Relaxed structures: PtNiSi2

In PtNiSi2, a fraction x of the Pt atoms was replaced by Pd. Every composition used one cell of 8 atoms with 2 of these sites, and the atoms and the lattice relaxed.

PtNiSi2 (P21/m), relaxed in r2SCAN (our DFT code):
{"group": "P2_1/m", "cell": {"a": 5.307, "b": 3.488, "c": 5.846, "beta": 90.32}, "sites": [["Ni", "2e", 0.0046, 0.75, 0.3084], ["Pt", "2e", 0.4989, 0.25, 0.8009], ["Si", "2e", 0.1605, 0.75, 0.9178], ["Si", "2e", 0.2982, 0.25, 0.4188]]}

PtNiSi2 (P21/m), relaxed in PBEsol (our DFT code):
{"group": "P2_1/m", "cell": {"a": 5.289, "b": 3.488, "c": 5.806, "beta": 90.37}, "sites": [["Ni", "2e", 0.0066, 0.75, 0.3102], ["Pt", "2e", 0.497, 0.25, 0.803], ["Si", "2e", 0.1603, 0.75, 0.9146], ["Si", "2e", 0.2988, 0.25, 0.4173]]}

PtNiSi2 (P21/m), relaxed in OFR2 (VASP):
{"group": "P2_1/m", "cell": {"a": 5.297, "b": 3.484, "c": 5.837, "beta": 90.28}, "sites": [["Ni", "2e", 0.0054, 0.75, 0.3077], ["Pt", "2e", 0.4981, 0.25, 0.8013], ["Si", "2e", 0.1614, 0.75, 0.9171], ["Si", "2e", 0.297, 0.25, 0.4186]]}

PtNiSi2 (P21/m), relaxed in HSE06 (our DFT code):
{"group": "P2_1/m", "cell": {"a": 5.336, "b": 3.459, "c": 5.811, "beta": 90.37}, "sites": [["Ni", "2e", 0.0049, 0.75, 0.3111], ["Pt", "2e", 0.499, 0.25, 0.8026], ["Si", "2e", 0.1623, 0.75, 0.9157], ["Si", "2e", 0.2999, 0.25, 0.4197]]}

PtNiSi2 (P21/m), relaxed in LDA (SIESTA):
{"group": "P2_1/m", "cell": {"a": 5.26, "b": 3.466, "c": 5.779, "beta": 90.35}, "sites": [["Ni", "2e", 0.0075, 0.75, 0.3096], ["Pt", "2e", 0.4962, 0.25, 0.8035], ["Si", "2e", 0.1589, 0.75, 0.9137], ["Si", "2e", 0.2965, 0.25, 0.417]]}

PdPtNi2Si4 (Pm), relaxed in OFR2 (VASP):
{"group": "Pm", "cell": {"a": 5.327, "b": 3.441, "c": 5.842, "beta": 90.35}, "sites": [["Ni", "1a", 0.9937, 0, 0.6913], ["Ni", "1b", 0.0065, 0.5, 0.3088], ["Pd", "1b", 0.503, 0.5, 0.1968], ["Pt", "1a", 0.4978, 0, 0.8031], ["Si", "1a", 0.2952, 0, 0.42], ["Si", "1a", 0.8398, 0, 0.0818], ["Si", "1b", 0.1617, 0.5, 0.919], ["Si", "1b", 0.7023, 0.5, 0.5793]]}

PdPtNi2Si4 (Pm), relaxed in HSE06 (our DFT code):
{"group": "Pm", "cell": {"a": 5.366, "b": 3.412, "c": 5.825, "beta": 90.49}, "sites": [["Ni", "1a", 0.9938, 0, 0.6881], ["Ni", "1b", 0.0062, 0.5, 0.3114], ["Pd", "1b", 0.5024, 0.5, 0.1966], ["Pt", "1a", 0.4984, 0, 0.8038], ["Si", "1a", 0.2969, 0, 0.4216], ["Si", "1a", 0.8396, 0, 0.0821], ["Si", "1b", 0.1619, 0.5, 0.9182], ["Si", "1b", 0.7009, 0.5, 0.5781]]}

PdNiSi2 (P21/m), relaxed in r2SCAN (our DFT code):
{"group": "P2_1/m", "cell": {"a": 5.367, "b": 3.403, "c": 5.863, "beta": 90.43}, "sites": [["Ni", "2e", 0.007, 0.75, 0.31], ["Pd", "2e", 0.4971, 0.25, 0.8043], ["Si", "2e", 0.1591, 0.75, 0.921], ["Si", "2e", 0.2963, 0.25, 0.4224]]}
